Relaxed crystal structures

BaLuCuSe3 (Cmcm), relaxed in HSEsol:
{"group": "Cmcm", "cell": {"a": 4.091, "b": 13.796, "c": 10.384}, "sites": [["Ba", "4c", 0, 0.2525, 0.25], ["Lu", "4a", 0, 0, 0], ["Cu", "4c", 0, 0.5319, 0.25], ["Se", "4c", 0, 0.9315, 0.25], ["Se", "8f", 0, 0.3665, 0.5577]]}

LuCu2ScS4 (P3m1), relaxed in HSEsol:
{"group": "P3m1", "cell": {"a": 3.768, "c": 12.023}, "sites": [["Lu", "1a", 0, 0, 0], ["S", "1b", "1/3", "2/3", 0.1178], ["Cu", "1b", "1/3", "2/3", 0.3062], ["S", "1c", "2/3", "1/3", 0.3756], ["Sc", "1a", 0, 0, 0.5012], ["S", "1b", "1/3", "2/3", 0.6093], ["Cu", "1b", "1/3", "2/3", 0.7974], ["S", "1c", "2/3", "1/3", 0.8656]]}

LuCuMgS3 (Cmcm), relaxed in HSEsol:
{"group": "Cmcm", "cell": {"a": 3.65, "b": 12.121, "c": 9.339}, "sites": [["Lu", "4c", 0, 0.2426, 0.25], ["Mg", "4a", 0, 0, 0], ["Cu", "4c", 0, 0.5197, 0.25], ["S", "4c", 0, 0.9057, 0.25], ["S", "8f", 0, 0.3539, 0.5672]]}

LuCu2BS4 (I-42m), relaxed in HSEsol:
{"group": "I-42m", "cell": {"a": 6.045, "c": 6.874}, "sites": [["Lu", "2a", 0, 0, 0], ["Cu", "4d", 0, 0.5, 0.25], ["B", "2b", 0, 0, 0.5], ["S", "8i", 0.1834, 0.1834, 0.344]]}

LuAgMg3S5 (Cm), relaxed in HSEsol:
{"group": "Cm", "cell": {"a": 11.909, "b": 5.251, "c": 8.35, "beta": 135}, "sites": [["Lu", "2a", 0, 0, 0], ["Ag", "2a", 0.389, 0, 0.5981], ["Mg", "2a", 0.7949, 0, 0.2004], ["Mg", "2a", 0.1838, 0, 0.7876], ["Mg", "2a", 0.5971, 0, 0.4117], ["S", "2a", 0.5071, 0, 0.0299], ["S", "2a", 0.8914, 0, 0.5942], ["S", "2a", 0.2918, 0, 0.1795], ["S", "2a", 0.703, 0, 0.8028], ["S", "2a", 0.0812, 0, 0.397]]}

LuCuMg3S5 (P3m1), relaxed in HSEsol:
{"group": "P3m1", "cell": {"a": 3.734, "c": 15.114}, "sites": [["Lu", "1a", 0, 0, 0], ["S", "1b", "1/3", "2/3", 0.0906], ["Cu", "1b", "1/3", "2/3", 0.2409], ["S", "1c", "2/3", "1/3", 0.3002], ["Mg", "1a", 0, 0, 0.3901], ["S", "1b", "1/3", "2/3", 0.4975], ["Mg", "1c", "2/3", "1/3", 0.5857], ["S", "1a", 0, 0, 0.6932], ["Mg", "1b", "1/3", "2/3", 0.7815], ["S", "1c", "2/3", "1/3", 0.8873]]}

LuCu2ScS4 (Pm), relaxed in HSEsol:
{"group": "Pm", "cell": {"a": 6.524, "b": 3.768, "c": 6.011, "beta": 90.03}, "sites": [["Lu", "1a", 0, 0, 0], ["Sc", "1b", 0.5005, 0.5, -0.0039], ["S", "1a", 0.3444, 0, 0.2193], ["S", "1b", 0.8222, 0.5, 0.2278], ["S", "1a", 0.6622, 0, 0.7406], ["S", "1b", 0.1702, 0.5, 0.7345], ["Cu", "1a", 0.3334, 0, 0.5957], ["Cu", "1b", 0.8319, 0.5, 0.6045]]}

LuCu2ScS4 (P2/m), relaxed in HSEsol:
{"group": "P2/m", "cell": {"a": 6.566, "b": 3.765, "c": 6.041, "beta": 90.03}, "sites": [["Lu", "1a", 0, 0, 0], ["Sc", "1e", 0.5, 0.5, 0], ["S", "2m", 0.3404, 0, 0.2345], ["S", "2n", 0.8255, 0.5, 0.2442], ["Cu", "2m", 0.3264, 0, 0.6131]]}
